Relaxed structures from a DFT study of the (212) twin boundary in rutile TiO2

They can include metastable forms and reference structures, such as a clean host or a free molecule. Learned potentials proposed many of the starting structures, and made any amorphous part.

One form of the boundary (100 O and 50 Ti atoms), relaxed in r2SCAN:
150
Lattice="5.4632 0 0 1.5962 9.5224 0 1.6868 3.8709 30.0461" pbc="T T T"
Ti 2.732 0 0
O 1.552 3.275 0.104
O 4.292 3.77 0.24
Ti 5.379 2.157 0.608
O 1.195 0.682 0.995
O 3.907 1.143 1.096
Ti 2.724 4.347 1.157
O 1.561 7.736 1.291
O 4.288 8.218 1.439
Ti 5.493 6.664 1.773
O 1.185 5.11 2.173
O 3.91 5.592 2.241
Ti 2.792 8.916 2.42
O 5.42 2.614 2.528
O 2.689 3.092 2.629
Ti 3.911 1.645 3.161
O 6.654 9.564 3.341
Ti 1.14 3.854 3.604
O 3.914 9.984 3.639
O 5.368 7.125 3.66
O 2.657 7.549 3.806
Ti 3.71 5.921 4.085
O 5.038 4.469 4.489
O 2.339 4.877 4.675
Ti 6.512 8.195 4.661
O 3.825 1.962 4.973
O 1.112 2.494 5.124
Ti 2.123 1.009 5.469
O 3.84 6.428 5.987
O 6.68 6.813 5.996
O 5.196 8.77 6.007
O 2.164 9.501 5.953
Ti 5.066 3.412 6.12
O 6.204 4.483 6.937
Ti 2.339 5.544 6.971
O 3.392 3.873 7.082
Ti 5.17 7.029 7.131
Ti 6.33 9.832 7.334
O 2.785 1.156 7.389
O 5.113 2.064 7.47
O 3.904 6.106 8.348
O 6.731 6.438 8.326
O 5.177 8.452 8.502
O 2.176 9.039 8.588
Ti 3.372 2.825 8.679
Ti 3.766 9.756 9.1
O 1.626 2.034 9.375
O 4.005 1.268 9.595
O 4.929 3.824 9.733
O 2.462 4.247 9.668
Ti 6.611 7.586 9.773
Ti 3.849 5.5 10.084
O 2.696 6.967 10.609
Ti 0.959 3.245 10.662
O 5.412 6.508 10.713
O 3.945 9.376 10.925
O 6.678 8.934 11.169
Ti 5.498 10.463 11.449
O 2.761 2.484 11.811
O 5.492 2.042 11.868
O 1.204 4.509 12.148
O 3.935 4.995 12.109
Ti 2.737 8.282 12.174
Ti 5.41 6.006 12.674
O 4.336 7.596 13.023
Ti 2.736 3.804 13.073
O 7.056 7.097 13.131
O 5.577 10.082 13.37
O 2.839 9.609 13.471
Ti 7.13 11.197 13.821
O 4.329 3.166 14.146
O 1.595 2.692 14.331
O 5.556 5.61 14.51
Ti 4.486 8.953 14.47
O 2.813 5.16 14.645
Ti 1.641 6.697 15.023
O 5.933 8.233 15.401
O 3.191 7.784 15.536
Ti 4.261 4.44 15.576
O 7.151 10.701 15.715
O 4.417 10.228 15.9
Ti 1.616 2.196 16.226
O 5.907 3.785 16.575
O 3.169 3.311 16.676
O 1.69 6.296 16.915
O 4.41 5.797 17.023
Ti 6.01 9.589 16.973
Ti 3.336 7.388 17.372
Ti 6.009 5.111 17.872
O 4.812 8.398 17.937
O 7.542 8.885 17.898
O 5.985 10.909 18.235
O 3.255 11.351 18.178
Ti 3.248 2.93 18.597
O 2.068 4.46 18.877
O 4.801 4.017 19.121
O 3.334 6.886 19.333
O 6.05 6.426 19.437
Ti 7.787 10.148 19.384
Ti 4.897 7.894 19.962
Ti 2.135 5.807 20.273
O 3.817 9.569 20.314
O 6.284 9.146 20.378
O 4.741 12.125 20.451
O 7.12 11.359 20.671
Ti 4.98 3.638 20.946
Ti 5.374 10.568 21.367
O 6.57 4.355 21.458
O 3.569 4.942 21.544
O 2.016 6.956 21.72
O 4.842 7.288 21.698
O 3.633 11.329 22.576
Ti 2.416 3.561 22.712
O 5.961 12.237 22.657
Ti 3.576 6.364 22.915
O 5.354 9.52 22.964
Ti 6.407 7.849 23.075
O 2.542 8.911 23.11
Ti 3.681 9.981 23.926
O 3.55 4.623 24.039
O 2.066 6.58 24.05
O 6.582 3.893 24.094
O 4.906 6.966 24.059
Ti 6.623 12.385 24.577
O 7.634 10.899 24.922
O 4.921 11.432 25.073
Ti 2.234 5.198 25.385
O 6.407 8.516 25.371
O 3.708 8.925 25.557
Ti 5.036 7.472 25.961
O 6.089 5.844 26.24
O 4.832 3.41 26.407
O 3.379 6.268 26.386
Ti 7.606 9.539 26.442
O 2.093 3.83 26.705
Ti 4.835 11.749 26.885
O 6.058 10.302 27.417
O 3.326 10.78 27.518
Ti 5.954 4.477 27.626
O 4.836 7.801 27.805
O 7.561 8.283 27.873
Ti 3.253 6.729 28.273
O 4.459 5.175 28.607
O 7.185 5.657 28.755
Ti 6.022 9.047 28.889
O 4.84 12.25 28.951
O 7.551 12.711 29.051
Ti 3.367 11.237 29.438
O 4.454 9.623 29.806
O 7.194 10.118 29.942

One form of the boundary (104 O and 52 Ti atoms), relaxed in r2SCAN:
156
Lattice="5.4632 0 0 1.5962 9.5224 0 1.756 -0.9896 31.26" pbc="T T T"
Ti 0 0 0
O 4.276 3.289 0.097
O 1.556 3.769 0.247
Ti 2.644 2.179 0.609
O 3.922 0.679 0.979
O 1.169 1.158 1.096
Ti 5.432 4.376 1.167
O 4.292 7.734 1.295
O 1.565 8.22 1.444
Ti 2.741 6.686 1.76
O 3.922 5.118 2.194
O 1.174 5.602 2.238
Ti 5.476 8.93 2.416
O 2.706 2.611 2.521
O 5.421 3.116 2.626
Ti 1.173 1.644 3.126
O 2.325 0.042 3.343
O 5.042 0.498 3.605
Ti 3.868 3.847 3.627
O 2.652 7.078 3.686
O 5.424 7.552 3.799
Ti 6.445 5.909 4.08
O 2.278 4.444 4.446
Ti 3.788 8.13 4.681
O 5.042 4.914 4.752
O 1.077 2.071 4.922
O 3.833 2.517 5.165
Ti 4.914 0.883 5.462
O 2.521 9.052 5.784
O 3.399 -0.044 5.956
Ti 2.3 3.243 6.033
O 6.615 6.386 6.015
O 4.002 6.947 6.129
O 3.228 4.64 6.88
Ti 5.138 5.444 6.92
O 6.004 3.729 7.084
Ti 1.993 0.151 7.308
Ti 2.508 6.448 7.274
O 5.532 1.027 7.437
O 2.352 1.958 7.434
O 6.633 5.826 8.404
O 4.156 6.174 8.419
O 2.493 8.195 8.39
O 4.939 8.84 8.561
Ti 6.108 2.629 8.668
Ti 4.944 -0.006 9.063
O 4.377 1.803 9.406
O 1.32 1.05 9.572
O 2.223 3.617 9.747
O 5.217 4.008 9.737
Ti 3.893 7.415 9.759
Ti 6.569 5.243 10.213
O 5.455 6.762 10.63
Ti 3.713 3.019 10.67
O 2.709 6.313 10.715
O 6.731 9.144 10.899
O 4 8.734 11.164
Ti 1.196 0.761 11.432
O 5.536 2.262 11.836
O 2.789 1.832 11.88
O 6.711 4.785 12.131
Ti 5.51 8.073 12.138
O 3.977 4.301 12.173
Ti 2.769 5.795 12.663
O 7.103 7.382 13.018
Ti 5.499 3.563 13.142
O 4.367 6.886 13.144
O 1.292 0.33 13.359
O 4.015 -0.127 13.47
Ti 2.801 1.442 13.838
O 1.628 2.952 14.18
O 4.355 2.496 14.318
Ti 7.204 8.717 14.432
O 2.854 5.403 14.521
O 5.589 4.938 14.67
Ti 4.471 6.441 15.025
O 3.227 8.024 15.406
O 5.955 7.541 15.546
Ti 1.676 4.266 15.63
O 2.86 0.992 15.714
O 5.589 0.508 15.854
Ti 4.345 2.092 16.235
O 3.226 3.595 16.59
O 5.961 3.129 16.739
Ti 1.612 -0.184 16.828
O 4.46 6.037 16.942
O 7.187 5.581 17.08
Ti 6.015 7.091 17.422
O 4.8 8.66 17.79
O 7.524 8.203 17.901
O 4.449 1.647 18.116
Ti 3.316 4.97 18.118
O 1.712 1.151 18.242
Ti 6.046 2.738 18.597
Ti 3.305 0.46 19.122
O 2.104 3.748 19.129
O 4.838 4.231 19.087
O 3.279 6.271 19.424
O 6.026 6.7 19.38
Ti 7.62 7.772 19.828
O 4.815 -0.201 20.096
O 2.084 -0.611 20.361
O 6.106 2.22 20.545
O 3.361 1.771 20.63
Ti 5.102 5.514 20.59
Ti 2.246 3.289 21.047
Ti 4.922 1.118 21.501
O 3.599 4.524 21.523
O 6.592 4.915 21.512
O 7.496 7.483 21.688
O 4.439 6.73 21.854
Ti 3.871 8.539 22.197
Ti 2.707 5.903 22.592
O 3.876 -0.307 22.698
O 4.66 2.359 22.841
O 6.323 0.338 22.87
O 2.182 2.707 22.856
O 6.463 6.575 23.826
O 3.283 7.505 23.823
Ti 6.307 2.085 23.986
Ti 6.822 8.382 23.952
O 2.812 4.804 24.176
Ti 3.677 3.088 24.34
O 5.587 3.893 24.38
O 4.814 1.586 25.131
O 2.201 2.147 25.245
Ti 6.515 5.29 25.227
O 5.417 8.577 25.304
O 6.294 -0.52 25.476
Ti 3.901 7.65 25.798
O 4.983 6.016 26.095
O 7.738 6.462 26.337
O 3.773 3.619 26.508
Ti 5.028 0.403 26.579
O 6.537 4.089 26.814
Ti 2.37 2.624 27.18
O 3.391 0.981 27.46
O 6.163 1.455 27.574
Ti 4.947 4.686 27.633
O 3.774 8.035 27.655
O 6.491 8.491 27.917
Ti 7.643 6.889 28.134
O 3.394 5.417 28.634
O 6.11 5.922 28.739
Ti 3.34 -0.397 28.844
O 7.642 2.931 29.022
O 4.893 3.414 29.066
Ti 6.074 1.847 29.5
O 7.25 0.312 29.816
O 4.523 0.799 29.965
Ti 3.384 4.157 30.093
O 7.646 7.375 30.164
O 4.893 7.853 30.281
Ti 6.171 6.353 30.651
O 7.26 4.764 31.013
O 4.54 5.244 31.163

One form of the boundary (104 O and 52 Ti atoms), relaxed in r2SCAN:
156
Lattice="5.4632 0 0 1.5962 9.5224 0 0.3938 1.2441 31.3406" pbc="T T T"
Ti 0.798 4.761 0
O 1.978 3.218 0.37
O 4.707 3.682 0.513
Ti 3.609 7.014 0.585
O 0.75 0.743 0.707
O 3.484 1.22 0.847
Ti 6.247 9.165 1.145
O 1.979 7.652 1.552
O 4.722 8.137 1.699
Ti 1.955 1.882 1.897
O 6.208 5.169 1.891
O 3.487 5.654 1.999
Ti 4.546 4.076 2.37
O 5.869 2.606 2.812
O 3.092 3.05 2.925
Ti 1.881 6.297 2.881
O 6.244 9.637 3.123
O 1.942 0.586 3.242
Ti 4.721 8.626 3.662
O 5.87 7.01 3.892
O 3.122 7.46 4.058
Ti 5.658 1.326 4.217
O 4.544 4.601 4.303
O 1.858 4.992 4.425
Ti 3.027 3.391 5.047
O 4.322 2.093 5.141
Ti 5.772 5.592 5.216
O 1.591 2.227 5.547
O 4.753 8.791 5.531
O 2.159 9.506 5.558
Ti 2.895 7.805 5.816
O 4.251 6.504 6.46
O 1.308 7.09 6.473
O 3.092 4.167 6.75
O 5.897 4.533 6.774
Ti 1.152 1.065 7.076
Ti 5.39 8.137 7.255
O 3.499 8.88 7.682
O 6.347 9.574 7.753
Ti 4.46 5.23 7.897
O 2.677 1.917 8.043
O 5.685 2.337 8.015
Ti 1.685 3.713 8.127
O 4.747 7.026 8.884
Ti 4.146 1.337 9.082
O 3.171 4.61 9.081
O 5.926 4.827 9.104
O 1.872 7.29 9.296
Ti 3.123 8.492 9.674
O 0.523 0.502 10.022
O 4.85 9.599 10.117
Ti 6.057 6.351 10.292
O 1.766 2.959 10.354
O 4.47 2.561 10.474
Ti 3.157 4.059 10.988
Ti 0.621 1.886 11.341
O 2.024 5.57 11.323
O 4.742 5.221 11.396
O 3.378 8.016 11.506
O 6.072 7.639 11.706
Ti 4.908 9.169 12.071
O 2.082 1.166 12.427
O 4.814 0.717 12.558
Ti 2.189 6.968 12.724
O 3.347 3.639 12.805
O 6.074 3.199 12.868
Ti 4.92 4.743 13.196
O 3.685 6.282 13.663
O 6.418 5.819 13.782
Ti 2.068 2.457 13.882
O 4.922 8.752 13.952
O 2.196 8.287 14.087
Ti 6.434 9.833 14.429
O 3.676 1.83 14.843
O 0.945 1.374 14.969
Ti 3.717 7.564 15.138
O 4.914 4.309 15.173
O 2.172 3.829 15.292
Ti 0.995 5.383 15.67
O 5.282 6.937 16.048
Ti 3.737 3.202 16.203
O 2.539 6.457 16.167
O 6.508 9.392 16.372
O 3.777 8.936 16.497
Ti 1.019 0.933 16.912
O 5.257 2.48 17.254
O 2.531 2.015 17.389
Ti 5.385 8.31 17.458
O 1.035 4.948 17.559
O 3.768 4.485 17.677
Ti 2.534 6.024 18.144
O 4.106 7.128 18.536
O 1.38 7.568 18.472
Ti 5.264 3.799 18.617
O 2.639 10.049 18.783
O 5.371 9.601 18.913
Ti 2.545 1.597 19.27
O 1.381 3.128 19.635
O 4.075 2.751 19.835
O 2.711 5.545 19.945
O 5.429 5.197 20.018
Ti 6.833 8.88 20
Ti 4.297 6.708 20.352
O 2.983 8.206 20.867
Ti 1.397 4.415 21.049
O 5.688 7.808 20.986
O 2.603 1.168 21.224
O 6.93 10.265 21.319
Ti 4.33 2.274 21.667
O 5.581 3.476 22.045
O 1.527 5.94 22.237
O 4.282 6.156 22.259
Ti 3.307 9.43 22.258
O 2.706 3.741 22.457
Ti 5.768 7.054 23.213
O 1.768 8.43 23.326
O 4.776 8.849 23.297
Ti 2.993 5.537 23.444
O 1.106 1.192 23.588
O 3.954 1.887 23.659
Ti 2.063 2.629 24.085
Ti 6.301 9.701 24.264
O 1.556 6.234 24.567
O 4.361 6.6 24.591
O 6.146 3.676 24.868
O 3.202 4.262 24.881
Ti 4.558 2.961 25.525
O 5.294 1.26 25.782
O 2.7 1.976 25.81
O 5.862 8.54 25.793
Ti 1.682 5.175 26.125
O 3.132 8.673 26.2
Ti 4.426 7.375 26.294
O 5.595 5.775 26.915
O 2.909 6.166 27.037
Ti 1.795 9.44 27.124
O 4.331 3.307 27.283
O 1.583 3.756 27.449
Ti 2.732 2.141 27.678
O 5.512 10.181 28.099
O 1.21 1.13 28.217
O 4.362 7.717 28.415
Ti 5.572 4.469 28.46
O 1.585 8.161 28.529
Ti 2.907 6.691 28.97
O 3.967 5.113 29.342
O 1.245 5.597 29.449
Ti 5.498 8.884 29.443
O 2.731 2.629 29.641
O 5.475 3.115 29.789
Ti 1.206 1.602 30.195
O 3.969 9.547 30.494
O 6.703 10.023 30.634
Ti 3.844 3.753 30.755
O 2.746 7.084 30.828
O 5.475 7.549 30.971

One form of the boundary (100 O and 50 Ti atoms), relaxed in r2SCAN:
150
Lattice="5.4632 0 0 1.5962 9.5224 0 1.5438 3.9501 30.0845" pbc="T T T"
Ti 2.732 0 0
O 1.548 3.281 0.11
O 4.288 3.767 0.23
Ti 5.408 2.2 0.638
O 1.199 0.684 0.995
O 3.921 1.14 1.116
Ti 2.702 4.379 1.169
O 1.559 7.736 1.287
O 4.28 8.201 1.411
Ti 5.519 6.62 1.789
O 1.198 5.115 2.173
O 3.93 5.571 2.261
Ti 2.774 8.864 2.369
O 5.41 2.64 2.521
O 2.69 3.081 2.63
Ti 3.911 1.601 3.089
O 6.677 9.569 3.349
O 5.356 7.149 3.648
O 3.973 9.941 3.603
Ti 1.203 3.794 3.692
O 2.64 7.536 3.798
Ti 3.742 5.957 4.098
O 5.09 4.502 4.589
O 2.372 4.885 4.659
Ti 6.518 8.199 4.686
O 3.889 2.001 4.967
O 1.163 2.439 5.032
Ti 2.079 0.861 5.428
O 2.205 9.409 5.93
Ti 4.818 3.292 6.023
O 3.792 6.535 5.974
O 6.574 6.762 5.972
O 5.224 8.881 6.03
O 3.355 3.894 6.999
O 6.357 4.275 7.036
Ti 2.347 5.663 6.971
Ti 5.104 7.089 7.206
O 2.62 1.31 7.315
O 5.42 2.034 7.341
Ti 6.332 9.887 7.447
Ti 1.856 2.988 7.97
O 3.819 6.126 8.316
O 6.615 6.457 8.298
O 5.089 8.494 8.493
O 2.122 9.046 8.545
Ti 3.755 9.803 9.207
O 1.312 1.936 9.482
O 2.351 4.176 9.481
O 5.483 10.755 9.525
Ti 6.555 7.577 9.839
O 5.091 4.061 9.902
Ti 3.785 5.307 10.059
O 2.62 6.957 10.621
O 5.311 6.59 10.733
Ti 0.971 3.279 10.845
O 3.91 9.407 10.966
O 6.656 8.989 11.148
Ti 5.508 10.593 11.314
O 2.704 2.562 11.795
O 5.421 2.089 11.922
O 3.865 5.025 12.101
O 1.18 4.58 12.223
Ti 2.671 8.273 12.164
Ti 5.334 6.051 12.671
O 4.259 7.625 13.05
O 6.979 7.149 13.148
Ti 2.723 3.829 13.155
O 5.496 10.108 13.37
O 2.755 9.627 13.486
Ti 7.003 11.123 13.896
O 4.261 3.2 14.183
O 1.527 2.72 14.335
O 5.485 5.656 14.521
Ti 4.393 8.991 14.456
O 2.753 5.2 14.661
Ti 1.57 6.736 15.042
O 5.85 8.273 15.423
Ti 4.21 4.482 15.628
O 3.118 7.816 15.564
O 7.076 10.752 15.749
O 4.343 10.273 15.902
Ti 1.6 2.35 16.189
O 5.848 3.845 16.599
O 3.107 3.364 16.715
O 1.624 6.323 16.937
Ti 5.88 9.643 16.93
O 4.344 5.848 17.035
Ti 3.269 7.421 17.413
Ti 5.932 5.199 17.921
O 7.423 8.892 17.862
O 4.738 8.448 17.984
O 3.182 11.383 18.162
O 5.899 10.91 18.29
Ti 3.095 2.88 18.77
O 1.947 4.484 18.936
O 4.694 4.066 19.118
Ti 7.632 10.194 19.24
O 3.292 6.882 19.351
O 5.984 6.516 19.464
Ti 4.819 8.166 20.025
Ti 2.048 5.895 20.245
O 3.512 9.412 20.183
O 3.12 2.717 20.56
O 6.252 9.296 20.604
O 7.291 11.536 20.602
Ti 4.848 3.669 20.877
O 6.482 4.426 21.539
O 3.514 4.979 21.592
O 1.989 7.015 21.787
O 4.785 7.347 21.768
Ti 6.747 10.484 22.114
Ti 2.272 3.585 22.637
O 3.184 11.438 22.744
O 5.983 12.163 22.769
Ti 3.499 6.383 22.879
O 2.246 9.197 23.048
Ti 6.256 7.81 23.113
O 5.248 9.579 23.085
O 3.379 4.592 24.055
O 2.029 6.711 24.113
O 4.811 6.938 24.11
Ti 3.786 10.18 24.061
O 6.398 4.063 24.154
Ti 6.524 12.612 24.657
O 7.441 11.034 25.053
O 4.714 11.472 25.118
Ti 2.086 5.274 25.399
O 6.231 8.588 25.426
O 3.514 8.97 25.496
Ti 4.861 7.515 25.986
O 5.963 5.936 26.286
O 3.248 6.324 26.436
Ti 7.4 9.679 26.392
O 4.631 3.532 26.482
O 1.927 3.903 26.735
Ti 4.692 11.872 26.996
O 5.914 10.392 27.455
O 3.193 10.833 27.564
Ti 5.83 4.608 27.716
O 4.673 7.902 27.823
O 7.406 8.357 27.911
Ti 3.084 6.853 28.295
O 4.324 5.272 28.674
O 7.044 5.737 28.798
Ti 5.901 9.093 28.915
O 4.683 12.332 28.968
O 7.404 12.788 29.089
Ti 3.196 11.273 29.446
O 4.316 9.705 29.855
O 7.055 10.192 29.974
